Relaxed structures: amorphous Zr77Al23 oxynitride with 28% N

A learned potential made each cell by melting and quenching, and DFT then relaxed it at 0 K.

A cell of the glass, with its volume free (Al9N17O44Zr28), relaxed in r2SCAN+rVV10:
98
Lattice="10.6899 0 0 0 10.6899 0 0 0 10.6899" pbc="T T T"
Zr 8.479 10.189 0.038
Zr 3.706 1.138 0.082
Al 0.546 1.49 0.36
O 9.13 8.132 0.467
Al 5.285 8.886 0.646
N 0.093 3.244 0.695
O 10.276 0.125 1.022
O 8.372 4.332 1.114
O 5.726 5.198 1.176
Zr 7.467 6.348 1.192
Al 10.477 7.17 1.17
O 3.676 7.987 1.241
O 4.919 10.568 1.174
N 2.06 0.965 1.33
O 4.393 2.596 1.573
O 2.02 5.478 1.637
O 7.667 0.111 1.838
O 6.278 7.924 1.776
O 0.936 8.163 2.014
Zr 9.992 3.933 2.434
O 9.615 6.172 2.364
Zr 5.943 1.23 2.523
Zr 0.957 10.172 2.52
Zr 2.643 7.028 2.767
Zr 2.819 2.281 2.97
O 6.682 3.027 3.014
O 7.187 5.987 3.248
Zr 5.471 4.698 3.419
Al 8.381 10.307 3.431
O 9.288 2.405 3.508
O 1.029 3.302 3.54
O 8.086 8.59 3.607
O 4.499 6.635 3.677
O 10.084 10.56 3.749
N 4.458 1.252 3.95
N 1.831 0.729 4.042
N 3.664 3.885 4.148
Zr 6.216 7.815 4.062
O 2.393 8.753 4.12
O 7.196 0.684 4.272
O 1.267 6.293 4.272
Zr 8.984 6.525 4.358
Zr 0.151 1.716 4.804
Zr 7.641 2.822 4.932
Zr 3.419 10.408 4.905
O 9.187 4.605 4.969
O 5.419 9.504 4.952
N 6.172 4.23 5.337
Zr 2.12 4.637 5.288
O 9.992 7.855 5.474
N 7.369 7.031 5.66
Zr 4.627 2.734 5.757
Zr 1.41 7.79 5.872
Al 6.557 10.649 5.988
N 0.945 3.155 6.141
O 9.226 2.168 6.206
Al 8.474 8.343 6.389
N 8.282 10.117 6.4
N 6.432 1.773 6.546
O 3.707 0.923 6.561
N 2.426 6.262 6.619
O 0.562 0.536 6.884
O 2.738 9.279 6.897
N 3.373 3.708 7.045
Zr 9.959 4.108 6.991
Zr 9.285 0.588 7.608
O 9.436 6.027 7.566
O 5.7 9.907 7.563
Zr 7.241 5.785 7.711
O 0.416 8.174 7.668
Al 4.009 10.259 7.701
Zr 3.968 5.618 7.803
O 5.542 6.977 7.835
Zr 1.809 2.469 7.92
O 7.878 7.963 8.095
N 8.294 3.769 8.229
Zr 6.693 2.482 8.468
Al 6.132 8.528 8.629
Zr 1.235 9.858 8.59
N 0.473 3.879 8.7
N 5.713 4.41 8.662
O 3.105 0.271 9.012
Zr 9.738 7.489 9.054
O 9.806 9.71 9.08
O 0.695 1.124 9.339
O 8.121 1.059 9.33
O 4.532 8.574 9.629
N 3.335 5.791 9.771
O 7.921 6.055 9.81
O 5.459 2.097 10.036
O 2.898 3.03 9.986
Zr 9.329 4.355 10.002
O 1.705 8.523 9.958
O 6.779 9.193 10.205
Al 3.171 7.61 10.26
Zr 4.785 4.119 10.447
Zr 1.593 4.708 10.449
N 10.647 6.062 10.366

A cell of the glass, with its volume free (Al8N18O45Zr30), relaxed in r2SCAN+rVV10:
101
Lattice="10.8162 0 0 0 10.8162 0 0 0 10.8162" pbc="T T T"
Zr 5.489 2.689 0.062
Zr 10.573 5.302 0.136
O 4.274 8.236 0.123
Zr 2.312 1.442 0.23
O 6.695 1.026 0.425
Zr 5.443 6.446 0.547
O 7.324 9.411 0.49
Zr 8.801 2.219 0.574
N 4.568 4.545 0.7
O 10.104 9.334 0.67
O 0.267 1.048 0.895
O 1.437 7.795 0.913
N 9.248 6.726 1.217
O 4.068 1.795 1.326
N 1.929 3.341 1.31
O 2.866 10.533 1.444
Al 7.219 10.68 1.684
O 9.45 3.811 1.811
Zr 2.979 8.511 1.866
O 8.719 0.684 2.105
O 6.728 6.194 2.28
Zr 10.73 7.889 2.287
Al 10.423 0.361 2.412
Zr 3.778 3.589 2.441
O 0.339 5.639 2.387
O 5.962 2.892 2.45
O 4.123 6.843 2.504
Zr 0.496 3.584 2.766
Zr 4.256 0.418 2.942
Zr 8.713 5.559 2.892
O 6.068 10.524 2.933
O 0.109 9.792 3.315
O 0.098 1.659 3.54
N 1.634 7.774 3.559
O 9.153 7.32 3.929
O 2.052 4.126 4.035
Zr 2.714 6.162 4.009
N 3.425 9.707 3.962
O 3.849 2.031 4.086
N 4.529 4.61 4.229
Zr 5.786 6.284 4.168
Zr 6.408 3.144 4.359
N 7.407 4.902 4.509
N 10.114 4.103 4.67
O 6.437 8.187 4.813
Zr 1.541 9.385 4.849
O 8.015 1.852 5.031
O 3.977 7.287 5.177
Al 8.19 8.213 5.203
Zr 10.136 2.115 5.404
Zr 3.352 3.238 5.747
Al 0.761 4.603 5.717
Zr 4.762 9.243 5.667
N 8.627 9.856 5.827
O 5.725 0.216 5.931
Al 7.501 0.411 5.986
O 2.116 5.763 5.956
O 0.339 0.222 6.272
O 5.565 2.986 6.281
Zr 8.705 5.11 6.31
O 0.382 8.297 6.265
N 1.292 2.877 6.399
O 5.617 5.849 6.527
O 8.207 7.065 6.596
O 2.835 9.87 6.574
Al 10.112 9.631 6.792
O 3.665 1.62 7.043
N 10.617 5.376 7.11
O 9.407 2.94 7.186
Zr 3.75 6.523 7.174
Zr 1.962 0.755 7.54
Al 5.394 1.379 7.482
O 3.699 4.347 7.543
Al 5.595 4.323 7.612
N 4.97 8.286 7.568
O 7.27 1.099 7.666
N 7.436 4.786 7.919
Zr 0.481 7.067 8.053
Zr 6.643 6.978 8.171
Zr 0.334 3.641 8.382
O 2.439 7.621 8.396
O 10.351 9.223 8.515
Zr 8.001 2.991 8.662
O 5.787 2.799 8.754
O 7.614 8.789 8.774
O 5.15 0.036 8.861
O 0.825 1.729 9.069
N 4.841 5.91 9.128
Zr 3.718 9.142 9.125
N 2.153 10.52 9.434
N 1.327 5.165 9.478
O 9.975 6.753 9.529
Zr 7.121 10.58 9.463
Zr 3.305 4.592 9.745
N 8.937 0.885 9.76
O 3.504 2.574 9.811
N 9.764 3.68 9.92
Zr 10.722 10.64 9.947
O 7.075 6.747 10.241
Zr 8.706 8.015 10.566
O 7.357 3.436 10.697

A cell of the glass, with its volume free (Al9N17O44Zr28), relaxed in r2SCAN+rVV10:
98
Lattice="10.6593 0 0 0 10.6593 0 0 0 10.6593" pbc="T T T"
O 0.734 1.263 0.082
Zr 6.371 8.113 0.397
O 9.456 10.076 0.541
N 8.376 1.75 0.802
O 4.524 8.997 0.777
N 2.035 3.45 0.975
O 5.136 6.458 0.992
N 4.004 1.099 1.116
N 5.73 3.658 1.07
Zr 1.497 5.494 1.331
O 7.73 6.916 1.447
O 8.388 4.389 1.505
Al 8.169 0.05 1.565
N 2.502 7.442 1.631
O 6.632 9.863 1.604
Zr 2.037 1.548 1.748
O 1.144 10.12 1.961
Al 4.737 10.237 2.002
Zr 6.651 5.425 2.269
Al 3.994 6.715 2.492
O 3.425 5.002 2.554
Zr 8.876 2.682 2.745
Zr 4.996 2.58 2.78
O 0.273 6.067 2.844
O 0.248 1.769 2.909
N 8.753 0.427 3.291
Zr 1.834 8.347 3.304
O 3.51 9.584 3.29
Al 10.557 10.544 3.286
O 5.482 7.008 3.406
O 5.307 0.574 3.466
O 2.944 1.903 3.609
N 6.972 2.613 3.555
O 10.422 8.749 3.701
O 7.22 5.35 4.186
O 10.009 3.662 4.341
O 4.858 3.981 4.302
N 2.704 6.803 4.345
Zr 7.053 0.302 4.485
Al 3.363 5.011 4.506
O 1.088 0.156 4.677
Zr 0.21 5.536 4.737
O 7.62 8.913 4.719
Zr 1.004 2.312 4.802
O 1.854 4.127 4.883
Zr 3.533 0.18 4.97
Al 9.333 8.373 5.041
Zr 6.465 7.214 5.202
Zr 6.667 3.692 5.385
O 9.218 6.619 5.393
O 7.475 1.677 5.948
N 5.244 10.502 6.133
Al 2.773 7.221 6.185
O 2.572 1.669 6.278
N 4.809 7.633 6.287
N 2.604 9.338 6.254
O 3.641 5.194 6.394
O 10.596 1.663 6.495
O 1.074 6.442 6.454
N 10.007 9.23 6.49
O 5.2 2.782 6.647
O 6.449 5.493 6.583
O 8.575 3.97 6.65
Zr 0.866 10.394 6.884
O 7.528 7.729 7.194
Zr 8.895 2.15 7.43
Zr 3.299 3.319 7.366
Zr 8.352 5.84 7.475
Zr 6.024 1.134 7.579
Zr 4.176 9.199 7.631
Zr 4.927 6.212 7.848
O 7.912 0.218 8.001
O 1.455 4.184 8.036
Zr 8.76 9.053 8.15
N 2.971 7.243 8.16
Zr 1.167 6.208 8.542
O 9.806 6.891 8.482
O 7.101 2.552 8.673
O 4.651 4.42 8.781
O 10.419 10.4 8.878
O 5.038 0.105 8.956
O 9.733 2.471 9.24
O 5.24 7.793 9.243
N 3.1 2.367 9.271
N 7.813 5.249 9.416
N 2.641 9.808 9.542
Zr 0.986 3.192 9.796
Al 3.666 0.685 9.944
O 8.065 8.192 9.924
O 0.961 7.694 10.155
Al 9.651 0.991 10.287
O 2.812 5.65 10.276
Zr 3.294 7.762 10.312
N 0.154 5.066 10.387
Zr 7.429 3.368 10.475
Zr 9.078 6.295 10.528
Zr 3.941 3.932 10.607
Zr 0.842 9.632 10.566

A cell of the glass, with its volume free (Al9N17O46Zr29), relaxed in r2SCAN+rVV10:
101
Lattice="10.8133 0 0 0 10.8133 0 0 0 10.8133" pbc="T T T"
O 4.293 2.306 0.038
O 1.783 9.239 0.06
N 10.156 10.765 0.19
N 4.388 8.136 0.381
Zr 6.289 9.832 0.399
Zr 2.279 2.808 0.544
O 1.958 0.809 0.747
Al 5.034 3.755 0.652
N 9.976 7.971 0.807
Zr 0.084 5.971 0.932
O 9.164 2.81 1.133
N 7.451 0.422 1.268
O 3.541 4.34 1.357
O 6.516 6.015 1.525
O 4.887 0.127 1.605
Zr 3.147 9.939 1.593
O 0.864 3.935 1.748
O 6.059 3.169 1.899
Zr 8.279 7.562 1.919
Zr 10.603 9.809 2.043
Zr 4.993 7.394 2.205
O 6.551 8.654 2.238
N 1.575 6.637 2.28
N 9.247 5.791 2.545
Zr 7.5 4.465 2.621
Zr 6.262 1.262 2.748
Zr 10.182 2.65 2.932
N 1.598 9.745 3.044
Zr 2.401 4.713 3.132
N 4.009 8.853 3.249
O 9.169 8.907 3.283
N 10.323 0.639 3.406
O 7.963 2.489 3.474
O 3.935 6.19 3.495
Zr 2.218 7.741 3.881
O 1.312 2.569 3.96
O 6.893 10.608 4.144
N 4.575 1.086 4.307
N 6.791 4.84 4.464
O 3.788 3.967 4.61
Zr 10.097 6.031 4.558
Zr 1.431 0.427 4.653
N 9.878 3.88 4.709
N 1.362 5.44 4.747
Zr 8.865 10.543 4.689
Zr 4.965 9.988 4.815
O 0.456 7.824 5.134
Zr 5.017 5.676 5.227
Zr 8.006 3.312 5.52
O 5.84 7.615 5.5
O 2.906 9.822 5.602
Zr 4.344 2.465 5.847
Zr 0.89 3.581 5.817
O 8.788 6.955 5.844
O 8.595 1.348 5.906
O 3.127 7.119 5.878
N 0.1 10.569 6.06
O 2.384 1.922 6.198
Al 1.602 6.207 6.474
O 6.339 2.28 6.567
N 8.329 9.585 6.592
O 5.068 4.517 6.845
O 10.722 5.515 6.822
Al 2.675 8.578 6.79
Zr 10.332 8.635 6.828
Zr 7.273 7.83 6.886
O 5.621 10.357 6.886
O 2.279 4.763 7.28
O 0.377 2.503 7.43
Zr 7.54 0.662 7.511
N 8.29 3.884 7.473
O 1.364 7.671 7.602
Al 10.762 0.73 7.724
O 4.04 2.11 8.059
Al 2.173 2.226 8.095
Zr 6.422 3.856 8.185
Zr 9.301 5.479 8.297
O 3.396 8.985 8.301
Al 4.999 9.608 8.318
O 7.116 5.984 8.375
O 9.163 7.608 8.352
O 5.954 8.181 8.539
O 9.222 1.164 8.554
O 10.682 9.72 8.622
O 1.519 0.702 8.733
Al 2.488 5.019 9.023
O 6.647 1.956 9.205
O 3.935 6.136 9.247
Al 4.92 1.532 9.454
N 2.023 3.371 9.561
O 7.636 10.269 9.565
O 4.956 10.632 9.715
Zr 5.937 6.626 9.938
Zr 2.741 7.762 9.856
Zr 9.229 8.976 9.911
O 1.498 6.177 10.05
O 5.882 4.538 10.15
O 9.724 5.235 10.171
Al 1.016 10.718 10.199
Zr 8.629 1.333 10.663
O 7.426 7.964 10.75

A cell of the glass, with its volume free (Al8N18O45Zr30), relaxed in r2SCAN+rVV10:
101
Lattice="10.8747 0 0 0 10.8747 0 0 0 10.8747" pbc="T T T"
O 2.185 7.543 0.232
O 10.475 1.016 0.255
Al 4.927 2.793 0.31
N 1.5 4.673 0.255
N 5.101 6.082 0.616
O 7.927 7.115 0.706
Zr 6.393 0.014 0.765
N 9.494 4.089 0.841
Zr 4.121 7.764 1.231
Zr 7.876 2.864 1.446
O 5.771 9.091 1.375
N 1.824 10.308 1.509
O 1.133 2.408 1.691
O 10.684 6.643 1.673
N 8.353 9.919 1.66
Al 0.542 0.76 1.755
N 4.259 3.275 1.947
Al 7.258 8.229 2.018
Zr 2.23 4.061 2.104
Zr 8.825 5.64 2.134
Zr 10.191 8.779 2.077
N 6.562 1.233 2.392
N 7.228 4.426 2.476
Zr 5.373 5.206 2.513
O 3.275 5.858 2.654
O 5.842 7.292 2.931
O 9.246 2.247 3.082
O 3.513 8.693 3.063
N 10.637 10.663 3.134
N 8.696 7.638 3.226
Zr 4.736 1.817 3.39
Zr 8.641 0.322 3.465
Zr 1.967 9.841 3.567
O 0.718 8.168 3.706
O 2.985 0.796 3.848
O 1.156 4.737 3.803
O 9.484 4.936 3.984
O 3.298 3.175 4.467
Zr 10.684 6.52 4.527
O 5.011 5.09 4.638
Zr 2.887 5.431 4.702
Zr 5.008 8.233 4.653
Zr 9.928 3.066 4.88
O 5.088 10.255 4.912
Al 8.166 8.056 4.962
O 8.166 9.879 5.001
O 5.779 2.157 5.102
Al 2.546 1.706 5.384
O 3.425 7.266 5.43
O 6.6 7.622 5.53
O 8.972 1.448 5.58
N 0.831 2.363 5.869
N 9.502 7.347 5.985
O 1.175 6.271 6.055
O 2.132 10.72 6.114
Zr 4.904 3.738 6.226
Zr 5.425 0.567 6.469
O 9.965 4.438 6.674
N 3.119 4.739 6.7
O 10.485 10.062 6.666
N 3.774 1.987 6.864
Zr 8.431 10.709 6.927
Zr 1.174 4.09 7.129
O 6.594 9.853 7.29
Zr 0.526 0.851 7.433
Zr 10.518 8.166 7.446
O 7.078 1.384 7.541
Zr 2.866 6.789 7.46
O 4.045 8.494 7.478
Al 2.766 9.828 7.562
O 6.003 3.839 7.927
O 1.623 8.422 8.013
O 4.303 10.793 8.129
Al 9.306 5.064 8.225
O 8.952 9.052 8.438
O 9.609 0.769 8.498
O 1.336 5.651 8.667
N 1.513 2.902 8.807
N 1.856 0.088 8.882
Zr 3.351 1.671 8.885
O 7.742 5.495 8.915
Zr 5.425 9.174 8.88
Zr 7.536 2.727 9.019
O 3.781 5.869 9.035
O 9.944 6.615 8.982
O 6.137 7.309 9.046
O 9.474 3.496 9.063
Al 2.546 4.587 9.583
Zr 8.066 7.49 9.625
Zr 5.661 5.304 9.663
O 3.905 3.478 9.913
O 7.202 9.564 10.036
Zr 9.216 10.454 10.228
O 3.962 9.12 10.369
Zr 1.828 9.564 10.543
O 4.824 1.099 10.626
O 7.824 1.25 10.579
N 6.526 3.514 10.647
Zr 0.042 3.066 10.698
Zr 0.539 6.553 10.697
N 10.57 8.867 10.756

A cell of the glass, with its volume free (Al9N17O44Zr28), relaxed in r2SCAN+rVV10:
98
Lattice="10.7855 0 0 0 10.7855 0 0 0 10.7855" pbc="T T T"
Zr 2.962 0.57 0.092
Zr 6.811 0.524 0.47
Zr 10.522 0.558 0.596
N 3.677 4.884 0.715
Zr 7.79 4.937 0.671
Al 9.625 7.867 0.677
O 1.378 10.134 0.719
O 5.163 7.157 0.939
O 2.111 7.408 0.987
O 8.562 1.364 1.309
O 6.358 9.545 1.289
O 9.498 9.52 1.405
N 3.195 2.183 1.478
Zr 4.994 3.536 1.678
O 3.622 10.09 1.741
O 5.762 1.505 1.935
O 1.382 4.698 1.903
Al 2.176 8.96 1.885
O 0.236 2.013 2.01
O 9.431 4.532 2.038
O 10.084 7.113 2.174
Zr 3.122 6.021 2.326
N 6.868 4.232 2.43
Zr 9.25 2.676 2.741
Zr 5.545 8.211 2.725
Zr 4.195 0.626 3.095
O 3.284 8.03 3.138
O 0.955 8.983 3.146
Zr 2.001 2.929 3.16
N 7.471 7.635 3.212
Zr 10.672 5.59 3.348
N 3.804 4.09 3.412
Zr 9.492 8.89 3.416
O 5.073 6.362 3.619
Zr 7.291 5.664 3.842
N 2.548 1.196 4.103
O 1.83 5.992 4.067
O 5.237 9.861 4.079
O 0.164 3.541 4.155
O 10.388 10.723 4.282
O 8.571 2.332 4.609
O 10.449 7.565 4.716
Zr 1.81 7.991 4.701
O 8.064 9.843 4.719
N 9.154 5.364 4.966
Al 1.183 0.431 5.075
Zr 4.29 5.224 5.164
O 6.285 4.859 5.461
Zr 9.023 0.649 5.63
O 2.019 9.744 5.719
Zr 6.276 9.556 5.801
Zr 9.865 3.578 6.038
O 3.523 6.997 6.103
Al 10.141 6.6 6.217
N 0.172 1.485 6.347
O 2.943 4.181 6.335
O 6.415 7.513 6.404
O 6.104 0.546 6.54
O 1.086 7.27 6.67
Al 6.737 5.85 6.859
N 4.507 9.294 7.249
O 8.585 2.385 7.339
N 10.723 5.005 7.286
O 8.442 10.409 7.325
Al 4.839 7.457 7.408
O 3.001 1.586 7.478
O 9.207 7.372 7.537
Zr 1.959 5.538 7.639
O 5.098 5.565 7.573
Zr 2.397 8.816 7.644
Al 3.656 3.201 7.652
O 7.9 5.081 7.843
O 0.505 9.689 7.789
O 5.316 2.701 7.869
Zr 4.653 0.461 7.997
Zr 1.012 0.89 8.248
Al 8.566 0.999 8.476
Zr 9.566 9.113 8.641
Zr 6.984 3.436 8.727
N 2.806 7.112 8.883
O 2.681 10.401 8.948
N 3.053 4.228 9.019
Zr 9.655 5.796 9.037
O 5.605 7.414 9.06
N 10.004 0.452 9.409
O 7.312 1.58 9.524
Zr 4.504 5.669 9.811
O 7.751 9.642 9.817
O 0.828 5.387 9.859
N 10.596 7.801 9.916
O 8.883 4.109 9.976
O 4.949 0.499 10.074
N 1.415 1.816 10.145
Al 1.464 7.07 10.199
N 6.092 4.281 10.398
Zr 6.643 8.107 10.556
N 8.24 6.822 10.707
Zr 1.976 3.754 10.782
